Relaxed structures from a DFT study of interstitial H in amorphous Sn-Zn oxide (Sn:Zn = 1:2)

They can include metastable forms and reference structures, such as a clean host or a free molecule. Learned potentials proposed many of the starting structures, and made any amorphous part.

A periodic cell (HO88Sn22Zn44, charge +1), relaxed in r2SCAN:
155
Lattice="12.6214 0 0 0 12.6214 0 0 0 12.6214" pbc="T T T"
Zn 11.889 2.099 0.23
Sn 7.557 2.473 0.187
Zn 9.909 5.185 0.166
O 3.76 3.435 0.448
O 1.272 5.426 0.49
O 11.394 6.405 0.503
Zn 11.04 8.505 0.645
Sn 4.881 8.777 0.617
Zn 1.842 3.528 0.671
O 3.15 9.706 0.735
Zn 5.246 0.51 0.837
H 7.549 6.188 0.835
Zn 10.052 0.118 0.853
O 11.094 3.693 1.005
O 8.384 4.226 1.024
O 9.224 11.042 0.99
O 4.534 6.879 1.228
O 7.573 7.107 1.167
Zn 1.391 9.08 1.285
Zn 0.317 11.703 1.386
O 8.933 1.63 1.474
Zn 2.684 6.338 1.546
O 11.747 0.638 1.675
Zn 12.324 5.089 1.721
O 6.076 2.279 1.751
O 12.324 9.888 1.89
Sn 4.631 3.621 2.24
O 0.944 2.924 2.311
Sn 9.614 3.337 2.422
O 10.274 8.218 2.417
O 5.706 8.962 2.444
O 4.671 12.247 2.391
O 1.805 7.702 2.594
O 3.107 4.88 2.728
O 5.987 4.962 2.802
Zn 8.867 7.006 2.766
Zn 9.031 11.092 2.835
O 1.405 12.554 2.809
Sn 5.676 6.968 2.933
O 9.912 5.305 3.245
Zn 3.272 0.526 3.288
Zn 7.023 1.447 3.276
Zn 5.095 10.623 3.282
Sn 12.581 1.338 3.396
O 7.625 12.196 3.419
O 3.684 2.482 3.643
O 0.252 5.287 3.571
Sn 11.54 9.181 3.641
O 10.891 2.446 3.759
O 8.205 3.016 3.89
Sn 1.847 3.866 3.897
O 7.371 6.905 4.022
O 3.263 10.128 4.099
O 10.334 10.651 4.104
O 4.269 7.107 4.347
Sn 2.512 8.327 4.342
Zn 1.451 11.231 4.318
Zn 7.1 4.549 4.421
Sn 11.293 5.77 4.605
O 0.683 9.441 4.566
O 1.025 2.302 4.826
O 12.46 0.034 5.096
O 6.195 1.222 5.137
Zn 9.526 2.11 5.107
O 11.031 7.697 5.06
O 5.77 10.75 5.113
O 2.795 12.548 5.174
Sn 7.176 12.111 5.362
Zn 4.615 2.296 5.512
O 5.436 4.169 5.522
O 2.247 4.768 5.596
O 9.159 0.27 5.72
Zn 3.908 5.708 5.676
Zn 10.794 11.718 5.658
Zn 3.974 11.106 5.789
Zn 7.447 7.388 5.878
O 7.766 5.35 6.249
Sn 1.425 0.933 6.333
O 11.111 4.988 6.341
O 2.662 7.904 6.25
O 8.742 8.797 6.364
O 3.086 2.182 6.796
O 9.493 2.76 6.911
O 11.251 10.299 6.912
Zn 1.702 3.729 7.147
Sn 10.602 8.405 7.097
O 6.299 8.167 7.267
Zn 4.389 8.466 7.278
O 7.503 11.503 7.254
Sn 6.168 4.527 7.394
Sn 9.395 4.732 7.413
Zn 8.867 0.883 7.549
O 0.472 2.26 7.507
O 3.887 10.341 7.51
O 1.39 11.929 7.519
O 4.483 5.605 7.596
O 12.336 7.591 7.655
Zn 1.494 8.329 7.746
Sn 7.631 9.553 7.921
Zn 11.315 2.441 8.023
O 5.741 2.767 8.135
O 9.686 6.661 8.101
Zn 12.481 10.908 8.223
Zn 4.037 1.96 8.46
O 1.452 5.074 8.508
Zn 12.19 5.794 8.514
O 10.505 0.802 8.726
O 7.801 4.401 8.732
O 3.28 7.781 8.741
Zn 6.274 12.26 8.812
O 4.398 0.125 8.944
O 10.806 4.171 8.871
O 9.477 9.079 8.925
Sn 2.861 11.376 8.883
O 7.727 0.974 9.152
Sn 3.121 5.861 9.203
O 1.413 9.792 9.156
O 6.647 10.433 9.379
Zn 6.939 2.693 9.669
O 1.683 0.15 10.021
O 11.723 10.904 10.039
O 3.408 2.904 10.096
Sn 9.547 7.245 10.095
Zn 9.429 4.017 10.223
O 11.604 6.68 10.215
O 4.709 5.424 10.313
Sn 9.432 0.704 10.379
O 7.545 7.707 10.434
Zn 5.986 6.744 10.52
Zn 2.946 8.559 10.5
Zn 10.008 10.212 10.503
Zn 5.484 9.843 10.636
O 3.594 10.464 10.595
O 2.031 6.782 10.765
Zn 0.481 9.842 10.924
O 8.78 11.575 10.906
Zn 12.553 12.465 10.906
Sn 2.543 1.511 11.146
O 9.112 5.612 11.142
O 8.957 2.464 11.207
O 4.771 8.134 11.323
O 6.427 3.311 11.408
Zn 4.618 3.843 11.394
O 11.014 0.714 11.713
Sn 0.285 6.581 11.72
O 9.796 8.607 11.705
O 0.982 2.368 11.991
O 0.942 11.332 12.247
O 0.33 8.498 12.284
Zn 7.89 8.461 12.277
Zn 2.909 11.303 12.294
O 3.59 0.465 12.417
O 6.848 0.581 12.404
O 6.475 9.864 12.459
Zn 7.661 11.469 12.533

A periodic cell (HO88Sn22Zn44, charge +1), relaxed in HSE06:
155
Lattice="12.6214 0 0 0 12.6214 0 0 0 12.6214" pbc="T T T"
Zn 11.9 2.103 0.241
Sn 7.554 2.478 0.194
Zn 9.919 5.178 0.166
O 3.771 3.433 0.464
O 1.276 5.433 0.48
O 11.411 6.404 0.494
Zn 11.046 8.486 0.644
Sn 4.889 8.773 0.619
Zn 1.854 3.534 0.675
O 3.166 9.697 0.72
Zn 5.23 0.533 0.837
H 7.557 6.186 0.836
Zn 10.049 0.141 0.851
O 11.09 3.695 1.014
O 8.387 4.221 1.025
O 9.219 11.069 1.007
O 4.542 6.887 1.237
O 7.586 7.103 1.155
Zn 1.401 9.076 1.287
Zn 0.304 11.703 1.393
O 8.932 1.65 1.47
Zn 2.689 6.336 1.561
O 11.748 0.644 1.683
Zn 12.331 5.087 1.716
O 6.079 2.298 1.76
O 12.334 9.88 1.898
Sn 4.628 3.622 2.247
O 0.939 2.928 2.314
Sn 9.612 3.34 2.42
O 10.292 8.208 2.425
O 5.698 8.956 2.441
O 4.672 12.26 2.396
O 1.822 7.708 2.604
O 3.093 4.862 2.722
O 5.959 4.971 2.817
Zn 8.86 7.012 2.76
Zn 9.025 11.091 2.849
O 1.392 12.56 2.814
Sn 5.66 6.973 2.943
O 9.914 5.309 3.236
Zn 3.262 0.527 3.289
Zn 7.021 1.453 3.283
Zn 5.09 10.629 3.28
Sn 12.579 1.341 3.397
O 7.64 12.209 3.448
O 3.686 2.488 3.64
O 0.24 5.282 3.577
Sn 11.545 9.18 3.638
O 10.886 2.437 3.744
O 8.212 3.026 3.885
Sn 1.837 3.864 3.892
O 7.355 6.914 4.013
O 3.259 10.124 4.102
O 10.344 10.639 4.102
O 4.257 7.107 4.343
Sn 2.511 8.335 4.343
Zn 1.444 11.235 4.319
Zn 7.093 4.549 4.422
Sn 11.282 5.783 4.587
O 0.683 9.438 4.551
O 1.035 2.294 4.811
O 12.453 0.049 5.096
Zn 9.527 2.11 5.103
O 11.052 7.701 5.055
O 5.764 10.783 5.106
O 6.203 1.229 5.153
O 2.779 12.547 5.176
Sn 7.173 12.125 5.372
Zn 4.609 2.303 5.509
O 5.443 4.167 5.537
O 2.255 4.75 5.583
O 9.151 0.274 5.741
Zn 3.904 5.707 5.685
Zn 10.789 11.709 5.657
Zn 3.971 11.113 5.787
Zn 7.448 7.385 5.876
O 2.653 7.895 6.236
Sn 1.421 0.934 6.327
O 11.068 5.004 6.306
O 7.756 5.352 6.263
O 8.757 8.777 6.372
O 3.083 2.166 6.801
O 9.495 2.78 6.903
O 11.25 10.287 6.919
Zn 1.712 3.721 7.143
Sn 10.606 8.399 7.099
O 7.494 11.473 7.237
O 6.303 8.188 7.252
Zn 4.387 8.473 7.278
Sn 6.171 4.52 7.396
Sn 9.393 4.743 7.409
O 0.466 2.26 7.478
O 3.848 10.333 7.498
O 1.389 11.953 7.531
Zn 8.875 0.925 7.557
O 4.504 5.606 7.606
O 12.328 7.591 7.657
Zn 1.493 8.33 7.739
Sn 7.639 9.545 7.908
Zn 11.319 2.458 8.022
O 5.734 2.781 8.149
O 9.695 6.66 8.113
Zn 12.484 10.911 8.224
Zn 4.043 1.937 8.463
O 1.474 5.069 8.508
Zn 12.199 5.8 8.534
O 10.498 0.834 8.746
O 7.804 4.394 8.717
O 3.278 7.769 8.732
Zn 6.284 12.235 8.805
O 4.399 0.096 8.92
O 10.803 4.186 8.856
O 9.466 9.068 8.918
Sn 2.854 11.371 8.878
O 7.727 0.964 9.151
Sn 3.125 5.863 9.2
O 1.412 9.796 9.153
O 6.66 10.405 9.37
Zn 6.935 2.683 9.676
O 1.688 0.136 10.033
O 11.714 10.908 10.037
O 3.414 2.862 10.11
Sn 9.557 7.242 10.096
Zn 9.417 4.017 10.204
O 11.616 6.684 10.229
O 4.683 5.423 10.325
Sn 9.427 0.715 10.384
O 7.559 7.67 10.439
Zn 5.979 6.733 10.536
Zn 2.966 8.547 10.492
Zn 9.991 10.214 10.485
Zn 5.493 9.849 10.642
O 3.597 10.457 10.576
O 2.024 6.778 10.751
Zn 0.47 9.851 10.922
O 8.791 11.595 10.917
Zn 12.54 12.462 10.912
O 9.151 5.609 11.134
Sn 2.534 1.494 11.152
O 8.937 2.464 11.197
O 4.783 8.133 11.332
O 6.426 3.304 11.419
Zn 4.613 3.827 11.393
O 11.007 0.734 11.711
Sn 0.297 6.589 11.722
O 9.804 8.604 11.691
O 0.997 2.363 12
Zn 7.893 8.445 12.263
O 0.346 8.496 12.28
O 0.935 11.334 12.252
Zn 2.9 11.289 12.271
O 3.587 0.453 12.401
O 6.852 0.592 12.429
O 6.475 9.854 12.463
Zn 7.661 11.473 12.54

A periodic cell (O88Sn22Zn44), relaxed in r2SCAN:
154
Lattice="12.6214 0 0 0 12.6214 0 0 0 12.6214" pbc="T T T"
Zn 11.87 2.106 0.241
Sn 7.539 2.452 0.19
Zn 9.747 5.262 0.241
O 3.729 3.39 0.417
O 1.226 5.45 0.491
O 11.326 6.392 0.478
Sn 4.831 8.809 0.605
Zn 1.815 3.564 0.686
Zn 11.009 8.5 0.665
O 3.088 9.72 0.703
Zn 5.226 0.509 0.828
Zn 10.042 0.1 0.85
O 11.064 3.686 1.007
O 8.355 4.162 1.046
O 9.214 11.024 0.999
O 4.508 6.892 1.16
O 7.448 7.264 1.347
Zn 1.354 9.082 1.284
Zn 0.308 11.708 1.385
O 8.911 1.59 1.485
Zn 2.684 6.365 1.523
O 11.731 0.633 1.678
O 6.051 2.262 1.742
Zn 12.258 5.107 1.709
O 12.307 9.908 1.902
Sn 4.606 3.618 2.21
O 0.92 2.9 2.311
Sn 9.602 3.305 2.419
O 4.658 12.291 2.408
O 10.354 8.134 2.461
O 5.571 9.015 2.451
O 3.036 4.844 2.639
O 1.787 7.705 2.583
Zn 8.833 6.992 2.675
O 5.944 4.941 2.783
Sn 5.822 6.981 2.759
Zn 9.024 11.095 2.844
O 1.391 12.551 2.817
O 9.894 5.29 3.215
Zn 3.247 0.552 3.296
Zn 7.004 1.46 3.277
Zn 5.087 10.67 3.292
Sn 12.564 1.333 3.401
O 7.613 12.198 3.423
O 3.667 2.499 3.642
O 0.21 5.282 3.562
Sn 11.562 9.174 3.665
O 10.871 2.426 3.769
O 8.187 3.025 3.898
Sn 1.815 3.877 3.88
O 7.384 6.805 4.059
O 3.258 10.155 4.103
O 10.328 10.636 4.107
O 4.327 7.085 4.221
Sn 2.602 8.311 4.291
Zn 1.452 11.216 4.318
Zn 7.103 4.617 4.389
Sn 11.243 5.789 4.584
O 0.71 9.423 4.57
O 1.008 2.312 4.828
O 12.447 0.037 5.106
O 6.184 1.231 5.141
Zn 9.498 2.135 5.121
O 11.031 7.706 5.097
O 5.76 10.77 5.132
O 2.777 12.559 5.181
Sn 7.171 12.127 5.366
Zn 4.608 2.327 5.499
O 5.449 4.178 5.517
O 2.282 4.782 5.558
Zn 3.965 5.724 5.594
O 9.156 0.279 5.716
Zn 10.783 11.714 5.655
Zn 3.96 11.12 5.795
Zn 7.431 7.387 5.87
O 2.706 7.89 6.208
Sn 1.412 0.946 6.335
O 11.071 4.998 6.321
O 7.765 5.35 6.285
O 8.734 8.796 6.37
O 3.079 2.197 6.787
O 9.496 2.759 6.934
O 11.229 10.297 6.92
Zn 1.716 3.752 7.114
Sn 10.59 8.396 7.114
O 6.294 8.176 7.261
Zn 4.389 8.465 7.268
O 7.517 11.515 7.254
Sn 6.163 4.534 7.396
Sn 9.386 4.738 7.436
O 0.473 2.285 7.503
O 3.837 10.331 7.5
O 1.361 11.947 7.53
Zn 8.873 0.874 7.552
O 4.472 5.612 7.574
O 12.342 7.604 7.659
Zn 1.507 8.331 7.696
Sn 7.623 9.563 7.915
Zn 11.314 2.445 8.016
O 5.733 2.775 8.14
O 9.677 6.669 8.126
Zn 12.46 10.9 8.23
Zn 4.026 1.971 8.456
O 1.444 5.085 8.483
Zn 12.187 5.815 8.527
O 10.509 0.803 8.735
O 7.796 4.394 8.748
O 3.253 7.789 8.72
Zn 6.263 12.274 8.806
O 4.385 0.128 8.907
O 10.824 4.179 8.874
O 9.446 9.083 8.944
Sn 2.84 11.387 8.879
O 7.724 0.973 9.146
O 1.388 9.796 9.149
Sn 3.111 5.87 9.187
O 6.609 10.44 9.35
Zn 6.957 2.708 9.664
O 1.673 0.17 10.03
O 11.687 10.899 10.045
O 3.385 2.91 10.083
Sn 9.496 7.258 10.127
O 11.57 6.711 10.208
Zn 9.491 4.005 10.257
O 4.686 5.428 10.314
Sn 9.422 0.695 10.381
O 7.51 7.717 10.51
Zn 2.913 8.569 10.479
Zn 9.979 10.194 10.549
Zn 5.959 6.742 10.602
Zn 5.481 9.839 10.632
O 3.576 10.478 10.574
O 1.986 6.787 10.741
Zn 0.45 9.833 10.921
O 8.759 11.574 10.913
Zn 12.536 12.466 10.895
O 9.099 5.596 11.129
Sn 2.523 1.538 11.163
O 8.943 2.455 11.202
O 4.72 8.153 11.304
O 6.403 3.277 11.406
Zn 4.608 3.839 11.38
O 11.002 0.712 11.716
Sn 0.241 6.581 11.713
O 9.748 8.603 11.747
O 0.958 2.395 11.995
O 0.906 11.335 12.236
O 0.285 8.496 12.288
Zn 2.872 11.31 12.259
O 3.572 0.46 12.405
O 6.836 0.561 12.402
Zn 7.83 8.364 12.432
O 6.414 9.892 12.445
Zn 7.64 11.438 12.542

A periodic cell (HO88Sn22Zn44, charge -1), relaxed in r2SCAN:
155
Lattice="12.6214 0 0 0 12.6214 0 0 0 12.6214" pbc="T T T"
Zn 7.77 5.747 0.084
Sn 7.497 2.387 0.156
Zn 11.941 2.087 0.334
O 3.788 3.449 0.362
O 1.255 5.358 0.545
Zn 8.208 8.969 0.527
Zn 1.842 3.523 0.64
O 11.757 6.824 0.558
Sn 4.928 8.791 0.602
Zn 10.96 8.541 0.685
Zn 9.988 12.61 0.713
Zn 5.181 0.506 0.878
O 3.274 9.831 0.852
O 11.12 3.681 1.005
O 8.21 4.105 1.008
O 9.003 10.871 1.033
O 4.512 6.922 1.227
Zn 1.497 9.051 1.195
O 8.945 1.558 1.365
O 7.597 7.275 1.352
Zn 0.298 11.626 1.385
Zn 2.68 6.316 1.533
Zn 12.129 5.234 1.609
O 11.656 0.491 1.683
O 12.317 9.724 1.723
O 6.053 2.214 1.773
Sn 4.631 3.602 2.187
O 0.982 2.749 2.255
Sn 9.61 3.335 2.296
O 10.094 8.351 2.446
O 5.734 8.998 2.448
O 4.682 12.292 2.469
O 1.817 7.703 2.562
O 3.086 4.829 2.666
O 5.967 4.951 2.767
Zn 8.879 6.926 2.814
Sn 5.78 6.982 2.846
O 1.364 12.485 2.808
Zn 9.021 11.102 2.895
O 9.929 5.283 3.227
Zn 3.223 0.534 3.294
Zn 6.984 1.435 3.341
Zn 5.056 10.621 3.27
Sn 12.526 1.272 3.381
O 0.18 5.203 3.499
O 7.651 12.205 3.504
O 3.692 2.474 3.623
Sn 11.546 9.134 3.592
O 10.844 2.396 3.706
O 8.211 3.024 3.826
Sn 1.792 3.821 3.8
O 10.458 10.714 4.025
O 7.362 6.794 4.095
O 3.248 10.133 4.109
O 4.3 7.098 4.248
Sn 2.558 8.306 4.299
Zn 7.129 4.581 4.412
Zn 1.439 11.214 4.351
O 0.681 9.42 4.485
Sn 11.29 5.699 4.636
O 0.984 2.288 4.791
O 11.032 7.657 5.016
O 12.461 0.026 5.112
Zn 9.491 2.151 5.096
O 5.738 10.758 5.09
O 6.219 1.198 5.205
O 2.781 12.547 5.172
Zn 4.647 2.313 5.504
O 5.488 4.16 5.508
O 2.257 4.758 5.465
Zn 3.973 5.617 5.48
Sn 7.17 12.057 5.45
Zn 10.787 11.727 5.654
O 9.161 0.276 5.755
Zn 3.969 11.098 5.797
Zn 7.396 7.377 5.916
O 2.649 7.942 6.218
Sn 1.434 0.971 6.32
O 7.787 5.357 6.315
O 11.082 4.972 6.397
O 8.721 8.691 6.533
O 3.103 2.208 6.775
O 9.504 2.793 6.929
O 11.272 10.304 6.874
Zn 1.699 3.775 7.043
Sn 10.624 8.413 7.13
O 6.203 8.195 7.21
Zn 4.313 8.424 7.292
O 7.477 11.349 7.303
Sn 6.141 4.597 7.437
O 4.438 5.676 7.413
O 0.476 2.317 7.466
O 3.896 10.336 7.518
O 1.398 12.008 7.527
Zn 8.901 0.921 7.552
Sn 9.368 4.747 7.555
O 12.367 7.609 7.606
Zn 1.496 8.372 7.729
Zn 11.337 2.513 8.019
O 5.781 2.782 8.094
O 9.847 6.643 8.204
Sn 7.604 9.294 8.196
Zn 12.473 10.964 8.193
O 1.429 5.138 8.35
Zn 4.094 1.947 8.433
Zn 12.179 5.856 8.534
O 10.583 0.825 8.691
O 7.741 4.475 8.787
O 3.163 7.783 8.798
Zn 6.329 12.216 8.764
O 4.448 0.106 8.915
Sn 2.868 11.376 8.877
O 10.799 4.165 9.009
O 9.672 9.135 8.988
O 1.367 9.876 9.038
Sn 3.152 5.805 9.075
O 7.793 0.97 9.152
Zn 7.032 2.752 9.634
O 6.787 10.491 9.571
O 7.567 7.738 9.735
O 1.756 0.169 10.043
O 3.429 2.93 10.037
O 4.87 5.378 9.988
O 11.754 10.991 10.052
Sn 9.563 7.346 10.163
O 11.689 6.761 10.27
Sn 9.53 0.832 10.35
Zn 10.035 10.304 10.534
Zn 6.139 6.748 10.598
Zn 5.43 9.845 10.601
O 3.557 10.426 10.582
Zn 9.774 4.188 10.659
Zn 2.909 8.364 10.666
O 2.221 6.294 10.81
Zn 0.522 9.909 10.847
Zn 0.003 12.544 10.922
Sn 2.616 1.561 11.146
O 8.985 11.756 11.136
O 8.944 2.548 11.173
Zn 4.641 3.993 11.301
O 9.18 5.806 11.349
O 4.795 8.127 11.303
O 6.358 3.189 11.377
O 11.085 0.803 11.704
Sn 0.461 6.586 11.701
O 9.724 8.734 11.773
O 1.219 8.473 11.904
O 1 2.326 11.972
H 6.311 5.887 12.016
O 0.939 11.331 12.248
Zn 2.908 11.29 12.258
O 3.561 0.461 12.444
O 6.718 0.558 12.355
Zn 7.527 11.502 12.399
O 6.49 9.863 12.466

A periodic cell (HO88Sn22Zn44, charge -1), relaxed in HSE06:
155
Lattice="12.6214 0 0 0 12.6214 0 0 0 12.6214" pbc="T T T"
Zn 7.786 5.749 0.091
Sn 7.499 2.4 0.171
Zn 11.938 2.082 0.339
O 3.794 3.442 0.388
O 1.263 5.362 0.524
Zn 8.195 8.967 0.49
Zn 1.849 3.523 0.645
O 11.774 6.821 0.56
Sn 4.931 8.787 0.603
Zn 9.986 0.016 0.748
Zn 10.961 8.527 0.696
O 3.283 9.82 0.836
Zn 5.17 0.533 0.875
O 11.119 3.676 1.02
O 8.22 4.105 1.018
O 9.01 10.891 1.03
O 4.518 6.929 1.232
Zn 1.499 9.048 1.196
O 7.601 7.285 1.347
O 8.941 1.579 1.382
Zn 0.292 11.629 1.395
Zn 2.684 6.31 1.546
Zn 12.145 5.224 1.603
O 11.664 0.501 1.699
O 12.322 9.724 1.738
O 6.057 2.233 1.783
Sn 4.629 3.603 2.199
O 0.98 2.757 2.267
Sn 9.614 3.34 2.305
O 5.728 8.993 2.442
O 10.109 8.352 2.459
O 4.678 12.298 2.46
O 1.835 7.708 2.568
O 3.075 4.813 2.666
O 5.947 4.96 2.769
Zn 8.874 6.938 2.812
Sn 5.771 6.986 2.848
O 1.356 12.495 2.814
Zn 9.01 11.069 2.9
O 9.932 5.291 3.226
Zn 3.221 0.533 3.296
Zn 6.999 1.435 3.342
Zn 5.059 10.629 3.266
Sn 12.532 1.279 3.386
O 0.175 5.202 3.51
O 7.675 12.205 3.528
O 3.696 2.478 3.622
Sn 11.553 9.138 3.597
O 10.848 2.392 3.701
O 8.224 3.033 3.827
Sn 1.787 3.823 3.802
O 10.458 10.698 4.028
O 7.349 6.8 4.086
O 3.249 10.132 4.107
O 4.296 7.1 4.239
Sn 2.566 8.315 4.293
Zn 7.125 4.585 4.402
Zn 1.438 11.22 4.351
O 0.687 9.42 4.471
Sn 11.284 5.715 4.622
O 0.997 2.284 4.784
O 11.057 7.662 5.011
O 12.457 0.041 5.11
Zn 9.501 2.152 5.098
O 5.741 10.79 5.082
O 6.229 1.2 5.21
O 2.769 12.548 5.175
Zn 4.643 2.315 5.499
O 5.492 4.159 5.507
O 2.264 4.744 5.459
Zn 3.965 5.633 5.498
Sn 7.175 12.069 5.457
Zn 10.785 11.72 5.65
O 9.16 0.283 5.776
Zn 3.974 11.108 5.79
Zn 7.403 7.374 5.914
O 2.651 7.924 6.197
Sn 1.431 0.972 6.315
O 7.784 5.357 6.316
O 11.046 4.988 6.365
O 8.735 8.676 6.546
O 3.099 2.192 6.779
O 9.511 2.809 6.929
O 11.271 10.293 6.879
Zn 1.707 3.764 7.042
Sn 10.628 8.411 7.142
O 6.21 8.21 7.197
Zn 4.316 8.434 7.289
O 7.476 11.334 7.285
O 0.468 2.314 7.444
Sn 6.15 4.58 7.416
O 4.465 5.666 7.428
Sn 9.37 4.756 7.547
O 3.856 10.33 7.499
O 1.397 12.028 7.534
Zn 8.915 0.953 7.564
O 12.36 7.608 7.614
Zn 1.502 8.366 7.713
Zn 11.34 2.523 8.03
O 5.769 2.792 8.1
O 9.846 6.642 8.207
Sn 7.607 9.279 8.19
Zn 12.477 10.964 8.194
Zn 4.093 1.933 8.44
O 1.453 5.129 8.352
Zn 12.193 5.861 8.557
O 10.573 0.855 8.729
O 7.74 4.465 8.759
O 3.17 7.776 8.785
Zn 6.338 12.201 8.752
O 4.442 0.083 8.89
Sn 2.861 11.373 8.866
O 10.796 4.18 8.997
O 9.67 9.12 8.985
O 1.37 9.877 9.022
Sn 3.157 5.812 9.073
O 7.789 0.973 9.154
O 6.763 10.462 9.537
Zn 7.025 2.757 9.635
O 7.572 7.731 9.722
O 1.747 0.152 10.049
O 4.834 5.377 10.018
O 3.429 2.888 10.059
O 11.755 10.982 10.054
Sn 9.56 7.342 10.156
O 11.687 6.753 10.287
Sn 9.508 0.829 10.366
Zn 10.035 10.297 10.528
Zn 9.766 4.184 10.646
Zn 6.131 6.743 10.591
Zn 5.421 9.849 10.607
O 3.546 10.422 10.564
Zn 2.916 8.352 10.661
O 2.194 6.32 10.782
Zn 0.548 9.922 10.838
Zn 12.601 12.533 10.933
Sn 2.594 1.536 11.146
O 8.956 11.741 11.087
O 8.943 2.543 11.184
Zn 4.638 3.963 11.308
O 9.175 5.808 11.328
O 4.798 8.13 11.313
O 6.368 3.187 11.388
O 11.056 0.789 11.722
Sn 0.463 6.6 11.704
O 9.727 8.722 11.768
O 1.212 8.476 11.907
O 1.004 2.313 11.985
H 6.317 5.884 12.016
Zn 2.906 11.281 12.246
O 0.937 11.335 12.257
O 3.569 0.452 12.416
O 6.74 0.572 12.388
Zn 7.537 11.511 12.401
O 6.479 9.873 12.469

A periodic cell (O88Sn22Zn44), relaxed in r2SCAN:
154
Lattice="12.6214 0 0 0 12.6214 0 0 0 12.6214" pbc="T T T"
Sn 7.508 2.399 0.161
Zn 11.943 2.066 0.316
Zn 8.192 5.775 0.25
O 3.783 3.417 0.377
O 1.247 5.349 0.539
O 11.674 6.747 0.51
Zn 8.227 9.008 0.452
Zn 1.834 3.506 0.632
Sn 4.966 8.744 0.583
Zn 10.983 8.514 0.667
Zn 10 12.604 0.716
O 3.299 9.772 0.814
Zn 5.184 0.497 0.861
O 11.118 3.652 1.004
O 8.992 10.881 1.003
O 8.233 4.088 1.063
O 4.542 6.86 1.191
O 7.623 7.276 1.231
Zn 1.518 9.027 1.189
O 8.941 1.542 1.365
Zn 0.302 11.603 1.371
Zn 2.687 6.288 1.517
Zn 12.133 5.202 1.603
O 11.668 0.475 1.676
O 12.326 9.689 1.706
O 6.062 2.201 1.765
O 0.982 2.738 2.249
Sn 4.628 3.573 2.197
Sn 9.639 3.295 2.322
O 10.082 8.358 2.418
O 5.737 8.939 2.442
O 4.685 12.246 2.433
O 1.841 7.679 2.553
O 3.094 4.815 2.674
O 5.974 4.926 2.765
Zn 8.852 6.978 2.836
O 1.374 12.453 2.793
Sn 5.711 6.939 2.881
Zn 9.02 11.082 2.873
O 9.905 5.286 3.213
Zn 3.233 0.494 3.271
Zn 6.996 1.415 3.33
Zn 5.059 10.582 3.256
Sn 12.547 1.245 3.372
O 0.176 5.194 3.486
O 7.653 12.186 3.485
O 3.688 2.438 3.612
Sn 11.542 9.129 3.576
O 10.865 2.368 3.718
O 8.226 2.988 3.83
Sn 1.785 3.81 3.796
O 10.465 10.714 3.999
O 7.341 6.82 4.064
O 3.253 10.1 4.107
O 4.271 7.06 4.285
Sn 2.534 8.284 4.31
Zn 1.445 11.194 4.348
Zn 7.139 4.542 4.387
O 0.678 9.397 4.474
Sn 11.279 5.694 4.609
O 0.998 2.264 4.783
O 11.017 7.652 4.993
Zn 9.504 2.111 5.097
O 5.75 10.724 5.075
O 12.477 12.618 5.1
O 6.216 1.177 5.192
O 2.797 12.528 5.159
Sn 7.171 12.039 5.429
Zn 4.621 2.26 5.474
O 5.476 4.12 5.48
O 2.236 4.74 5.469
Zn 3.945 5.592 5.536
Zn 10.792 11.713 5.64
O 9.159 0.25 5.754
Zn 3.98 11.079 5.785
Zn 7.39 7.364 5.91
O 2.649 7.912 6.231
Sn 1.44 0.943 6.312
O 7.789 5.33 6.257
O 11.09 4.961 6.368
O 8.712 8.698 6.496
O 3.104 2.184 6.772
O 11.283 10.283 6.848
O 9.503 2.775 6.918
Zn 1.686 3.744 7.039
Sn 10.621 8.4 7.095
O 6.203 8.162 7.236
Zn 4.31 8.429 7.289
O 7.473 11.358 7.295
Sn 6.168 4.513 7.376
O 0.476 2.283 7.46
Sn 9.378 4.736 7.506
O 4.454 5.577 7.469
O 3.916 10.332 7.515
O 1.408 11.972 7.511
Zn 8.885 0.904 7.55
O 12.358 7.584 7.598
Zn 1.497 8.33 7.741
Zn 11.333 2.482 7.997
O 5.787 2.749 8.135
Sn 7.605 9.342 8.147
O 9.817 6.641 8.159
Zn 12.483 10.929 8.176
Zn 4.087 1.93 8.428
O 1.435 5.106 8.355
Zn 12.185 5.826 8.51
O 10.569 0.81 8.685
O 7.749 4.464 8.739
O 3.2 7.739 8.805
Zn 6.323 12.235 8.779
O 4.435 0.097 8.94
Sn 2.867 11.356 8.873
O 10.809 4.162 8.964
O 9.672 9.136 8.951
O 1.379 9.84 9.032
Sn 3.15 5.76 9.101
O 7.782 0.985 9.159
O 6.771 10.493 9.55
Zn 7.039 2.776 9.669
O 7.581 7.785 9.713
O 1.747 0.157 10.023
O 3.45 2.934 10.049
O 11.766 10.97 10.034
O 4.867 5.425 10.107
Sn 9.577 7.35 10.113
Zn 6.039 6.878 10.2
Sn 9.523 0.812 10.346
O 11.656 6.714 10.252
Zn 10.043 10.299 10.504
Zn 9.743 4.155 10.564
Zn 5.423 9.885 10.615
O 3.545 10.395 10.581
Zn 2.915 8.343 10.669
O 2.2 6.285 10.806
Zn 0.532 9.89 10.842
Zn 0.002 12.522 10.911
Sn 2.611 1.542 11.127
O 8.957 11.726 11.089
O 8.952 2.536 11.176
O 9.044 5.769 11.207
Zn 4.643 3.958 11.337
O 4.844 8.103 11.275
O 6.447 3.375 11.419
O 11.076 0.768 11.702
Sn 0.434 6.559 11.691
O 9.749 8.708 11.736
O 1.19 8.441 11.907
O 1 2.315 11.956
O 0.952 11.31 12.238
O 6.7 0.603 12.292
Zn 2.923 11.269 12.269
O 3.568 0.444 12.42
Zn 7.518 11.543 12.382
O 6.482 9.893 12.463
